Relaxed surfaces of BaYB12 (P4/mmm)

Miller indices refer to the conventional cell with roughly a = 4.2 Å, c = 8.4 Å. A slab's termination, or an adsorbate's site, needn't be the most stable one. Unless it was free, the lattice is the bulk crystal's, which may come from another functional.

A (212) slab (72 B, 6 Ba and 6 Y atoms), relaxed in r2SCAN+rVV10 with the first 34 atoms held:
84
Lattice="9.3132 0 0 1.8626 9.1345 0 0 0 25.5176" pbc="T T F"
Ba 9.313 3.798 10.815
Y 5.588 8.365 10.815
B 6.519 0.354 11.333
B 5.406 1.693 11.344
B 2.794 4.974 11.309
B 1.681 6.357 11.301
B 2.238 1.772 11.521
B 7.825 6.436 11.478
B 3.35 6.584 11.809
B 7.076 1.92 11.852
B 3.907 1.999 12.029
B 2.794 3.382 12.021
B 9.495 6.662 11.986
B 8.382 8.002 11.997
Ba 5.588 4.558 12.516
Y 1.863 9.125 12.516
B 2.794 1.114 13.034
B 1.681 2.453 13.045
B 8.382 5.734 13.01
B 7.269 7.116 13.002
B 7.825 2.532 13.222
B 4.1 7.195 13.179
B 8.938 7.343 13.51
B 3.35 2.68 13.553
B 9.495 2.759 13.73
B 8.382 4.141 13.722
B 5.769 7.422 13.687
B 4.657 8.761 13.698
Y 5.588 0.75 14.216
Ba 1.863 5.317 14.216
B 8.382 1.873 14.735
B 7.269 3.213 14.746
B 4.657 6.494 14.711
B 3.544 7.876 14.703
B 0.929 3.646 8.104
B 9.235 4.951 8.072
B 6.694 8.03 8.143
B 3.742 0.103 8.239
B 0.604 0.474 8.28
B 6.089 4.965 8.286
B 0.936 2.044 8.547
B 7.696 5.094 8.507
B 1.423 5.153 8.469
B 6.537 6.493 8.481
B 5.311 0.301 8.595
B 2.205 0.451 8.613
Ba 3.791 3.083 8.869
Y 9.116 7.416 9.274
B 9.124 0.978 9.643
B 6.571 4.151 9.643
B 5.389 5.646 9.626
B 2.832 8.733 9.618
B 2.29 5.73 9.745
B 6.052 1.078 9.797
B 1.495 1.216 10.048
B 7.061 5.777 10.044
B 6.538 2.622 10.346
B 3.907 5.914 10.309
B 2.813 7.265 10.323
B 7.663 1.259 10.364
B 9.7 7.934 14.914
B 4.094 3.312 14.955
B 5.2 8.091 15.23
B 8.935 3.436 15.296
B 8.373 0.366 15.383
B 5.758 3.524 15.42
B 2.063 8.189 15.426
B 4.682 4.927 15.462
Y 1.966 1.738 15.903
Ba 7.488 6.087 16.114
B 6.062 8.835 16.427
B 4.662 2.691 16.515
B 3.598 4.011 16.53
B 10.283 7.276 16.499
B 9.178 8.625 16.481
B 9.816 4.108 16.57
B 4.717 1.132 16.944
B 7.62 9.047 16.89
B 10.893 8.998 16.911
B 5.326 4.23 16.985
B 2.041 4.323 17.019
B 10.345 5.617 16.982
Y 7.2 2.076 17.164
Ba 3.684 6.831 17.726

A (310) slab (96 B, 8 Ba and 8 Y atoms), relaxed in r2SCAN+rVV10 with the first 42 atoms held:
112
Lattice="8.3404 0 0 0 13.1708 0 0 0 26.1999" pbc="T T F"
B 2.138 1.18 11.458
B 6.203 1.18 11.458
B 2.138 4.345 11.714
B 6.203 4.345 11.714
B 0.872 0 11.851
B 3.356 0 11.851
B 4.984 0 11.851
B 7.468 0 11.851
Ba 0 6.585 11.851
Y 4.17 6.585 11.851
B 2.138 8.826 11.988
B 6.203 8.826 11.988
B 2.138 11.991 12.245
B 6.203 11.991 12.245
B 2.138 10.4 12.775
B 6.203 10.4 12.775
B 2.138 0.393 13.032
B 6.203 0.393 13.032
Ba 0 2.634 13.168
Y 4.17 2.634 13.168
B 0.872 9.22 13.168
B 3.356 9.22 13.168
B 4.984 9.22 13.168
B 7.468 9.22 13.168
B 2.138 4.875 13.305
B 6.203 4.875 13.305
B 2.138 8.039 13.562
B 6.203 8.039 13.562
B 2.138 6.449 14.092
B 6.203 6.449 14.092
B 2.138 9.613 14.349
B 6.203 9.613 14.349
B 0.872 5.268 14.485
B 3.356 5.268 14.485
B 4.984 5.268 14.485
B 7.468 5.268 14.485
Ba 0 11.854 14.485
Y 4.17 11.854 14.485
B 2.138 0.924 14.622
B 6.203 0.924 14.622
B 2.138 4.088 14.879
B 6.203 4.088 14.879
Ba 0 5.379 7.706
B 0.874 11.66 8.004
B 7.466 11.66 8.004
B 3.331 11.883 8.013
B 5.009 11.883 8.013
B 2.188 7.37 8.06
B 6.152 7.37 8.06
B 2.159 10.644 8.19
B 6.181 10.644 8.19
Y 4.17 5.48 8.329
B 2.151 9.012 8.715
B 6.189 9.012 8.715
Ba 0 1.328 9.013
B 2.117 12.307 9.05
B 6.223 12.307 9.05
B 3.349 7.848 9.247
B 4.991 7.848 9.247
B 0.872 7.851 9.153
B 7.468 7.851 9.153
B 2.2 3.535 9.289
B 6.14 3.535 9.289
Y 4.17 1.061 9.452
B 2.121 6.704 9.687
B 6.219 6.704 9.687
Y 4.17 10.289 10.085
B 2.128 5.106 10.154
B 6.212 5.106 10.154
B 2.104 8.29 10.377
B 6.237 8.29 10.377
B 0.877 3.925 10.478
B 7.464 3.925 10.478
Ba 0 10.497 10.498
B 3.352 3.95 10.557
B 4.988 3.95 10.557
B 2.116 12.788 10.665
B 6.225 12.788 10.665
B 2.137 2.767 10.899
B 6.203 2.767 10.899
B 2.138 2.502 15.336
B 6.202 2.502 15.336
B 2.166 5.625 15.702
B 6.175 5.625 15.702
Y 4.17 7.775 15.691
B 3.353 1.306 15.78
B 4.988 1.306 15.78
B 0.868 1.375 15.833
B 7.473 1.375 15.833
Ba 0 7.827 15.895
B 2.115 10.167 15.993
B 6.225 10.167 15.993
B 2.095 0.207 16.25
B 6.246 0.207 16.25
Y 4.17 3.693 16.733
B 2.105 11.781 16.728
B 6.236 11.781 16.728
B 2.181 1.822 16.947
B 6.159 1.822 16.947
B 0.821 10.492 17.126
B 7.52 10.492 17.126
B 3.378 10.581 17.073
B 4.962 10.581 17.073
B 2.413 6.264 17.178
B 5.927 6.264 17.178
Ba 0 3.898 17.379
B 2.218 9.275 17.549
B 6.122 9.275 17.549
B 2.39 7.675 17.716
B 5.95 7.675 17.716
B 2.11 10.82 18.047
B 6.23 10.82 18.047

A (001) slab (24 B, 2 Ba and 2 Y atoms), relaxed in r2SCAN+rVV10 with the first 12 atoms held:
28
Lattice="4.165 0 0 0 4.165 0 0 0 31.6085" pbc="T T F"
B 2.082 2.082 12.884
B 2.082 0.838 14.103
B 0.838 2.082 14.103
B 3.327 2.082 14.103
B 2.082 3.327 14.103
B 2.082 2.082 15.368
Ba 0 0 16.24
B 2.082 2.082 17.113
B 2.082 0.838 18.378
B 0.838 2.082 18.378
B 3.327 2.082 18.378
B 2.082 3.327 18.378
Ba 0 0 7.911
B 2.082 2.082 8.744
B 2.082 0.84 10.027
B 0.84 2.082 10.027
B 3.325 2.082 10.027
B 2.082 3.325 10.027
B 2.082 2.082 11.255
Y 0 0 12.045
B 2.082 2.082 19.593
Y 0 0 20.283
B 2.082 2.082 21.24
B 2.082 0.803 22.385
B 0.803 2.082 22.385
B 3.362 2.082 22.385
B 2.082 3.362 22.385
B 2.082 2.082 23.389

A (113) slab (72 B, 6 Ba and 6 Y atoms), relaxed in r2SCAN+rVV10 with the first 33 atoms held:
84
Lattice="5.8902 0 0 2.9451 12.1501 0 0 0 27.7932" pbc="T T F"
B 2.065 4.898 11.807
B 3.825 4.898 11.807
Ba 2.945 7.867 11.943
B 3.825 10.836 12.08
B 7.956 10.836 12.08
B 5.89 0.162 12.362
B 5.89 8.466 12.578
B 5.01 9.974 12.894
B 6.77 9.974 12.894
Y 2.945 0.721 12.954
B 2.065 3.618 13.014
B 3.825 3.618 13.014
B 2.945 5.126 13.331
B 5.89 1.28 13.546
B 0.88 2.756 13.828
B 5.01 2.756 13.828
Ba 5.89 5.725 13.965
B 5.01 8.694 14.102
B 6.77 8.694 14.102
B 5.89 10.171 14.384
B 2.945 6.324 14.599
B 2.065 7.832 14.916
B 3.825 7.832 14.916
B 0.88 1.477 15.036
B 5.01 1.477 15.036
Y 2.945 10.729 14.976
B 5.89 2.985 15.352
B 5.89 11.288 15.568
B 2.065 0.614 15.85
B 3.825 0.614 15.85
Ba 2.945 3.584 15.987
B 2.065 6.553 16.123
B 3.825 6.553 16.123
Ba 5.89 0.104 7.789
B 0.819 2.99 8.274
B 5.069 2.99 8.273
B 2.945 0.578 8.542
B 5.889 4.351 8.469
B 2.073 2.086 8.82
B 3.816 2.086 8.82
B 2.14 7.89 9.089
B 3.749 7.89 9.089
Y 2.947 4.974 9.196
B 2.945 9.287 9.393
B 5.89 5.606 9.471
Ba 5.89 9.967 9.749
B 5.017 7.058 9.758
B 6.763 7.058 9.757
B 2.067 0.814 10.059
B 3.823 0.814 10.059
B 2.945 2.29 10.334
B 2.945 10.598 10.52
B 3.83 12.102 10.871
B 7.95 12.102 10.871
Y 5.89 2.727 10.979
B 5.011 5.771 10.977
B 6.769 5.771 10.977
B 5.89 7.284 11.297
B 2.945 3.416 11.53
B 2.945 8.031 16.412
B 5.89 4.149 16.622
B 5.017 5.668 16.954
B 6.764 5.668 16.954
Y 5.89 8.722 16.98
B 5.017 11.511 17.06
B 6.764 11.511 17.06
B 2.946 0.853 17.408
B 2.945 9.187 17.617
B 3.866 10.627 17.833
B 7.915 10.626 17.833
B 5.018 4.352 18.152
B 6.763 4.352 18.151
Ba 5.89 1.453 18.267
B 2.945 2.166 18.494
B 5.891 5.774 18.476
B 2.149 3.553 18.828
B 3.742 3.553 18.828
Y 2.944 6.268 18.752
B 3.912 9.27 19.099
B 7.869 9.27 19.1
B 2.945 10.563 19.212
B 5.891 6.948 19.566
B 5.054 8.28 19.611
B 6.727 8.28 19.612

A (113) slab (72 B, 6 Ba and 6 Y atoms), relaxed in r2SCAN+rVV10 with the first 33 atoms held:
84
Lattice="5.8902 0 0 2.9451 12.1501 0 0 0 27.8696" pbc="T T F"
B 2.065 7.832 11.883
B 3.825 7.832 11.883
Y 2.945 10.729 11.943
B 0.88 1.477 12.004
B 5.01 1.477 12.004
B 5.89 2.985 12.32
B 5.89 11.288 12.535
B 2.065 0.614 12.817
B 3.825 0.614 12.817
Ba 2.945 3.584 12.954
B 2.065 6.553 13.091
B 3.825 6.553 13.091
B 2.945 8.029 13.373
B 5.89 4.182 13.588
B 5.01 5.691 13.905
B 6.77 5.691 13.905
Y 5.89 8.588 13.965
B 5.01 11.485 14.025
B 6.77 11.485 14.025
B 2.945 0.843 14.342
B 2.945 9.147 14.557
B 3.825 10.623 14.839
B 7.956 10.623 14.839
Ba 5.89 1.442 14.976
B 5.01 4.411 15.112
B 6.77 4.411 15.112
B 5.89 5.887 15.395
B 2.945 2.041 15.61
B 2.065 3.549 15.926
B 3.825 3.549 15.926
Y 2.945 6.446 15.987
B 3.825 9.343 16.047
B 7.956 9.343 16.047
B 5.091 5.663 8.114
B 6.689 5.663 8.113
Y 5.89 3.208 8.315
B 5.89 7.055 8.451
B 2.945 3.179 8.552
B 2.097 4.792 8.702
B 3.792 4.792 8.702
Ba 2.945 7.876 8.663
B 3.768 10.894 9.239
B 8.012 10.894 9.238
B 5.89 0.116 9.419
B 5.89 8.432 9.493
B 5.012 9.959 9.792
B 6.769 9.959 9.792
Y 2.944 0.535 9.969
B 2.079 3.613 10.017
B 3.811 3.613 10.017
B 2.945 5.124 10.26
B 5.89 1.346 10.481
B 0.886 2.786 10.852
B 5.003 2.786 10.852
Ba 5.89 5.752 11.031
B 5.003 8.689 11.025
B 6.778 8.689 11.025
B 5.89 10.169 11.309
B 2.945 6.338 11.538
B 2.945 10.842 16.388
B 5.89 7.018 16.578
B 5.006 8.485 16.892
B 6.774 8.485 16.892
Ba 5.89 11.436 16.958
B 2.068 2.241 17.106
B 3.822 2.241 17.105
B 2.945 3.653 17.463
B 2.945 12.064 17.732
Y 5.892 4.597 17.76
B 0.927 1.391 17.965
B 4.964 1.391 17.965
B 5.003 7.173 18.079
B 6.777 7.173 18.079
B 5.89 8.632 18.44
B 2.945 4.888 18.474
B 2.124 6.249 18.631
B 3.766 6.249 18.632
B 0.949 0.056 19.262
B 4.941 0.056 19.262
B 5.89 1.372 19.322
Ba 2.945 9.113 19.355
B 5.89 9.868 19.592
B 5.039 11.18 19.768
B 6.741 11.18 19.768
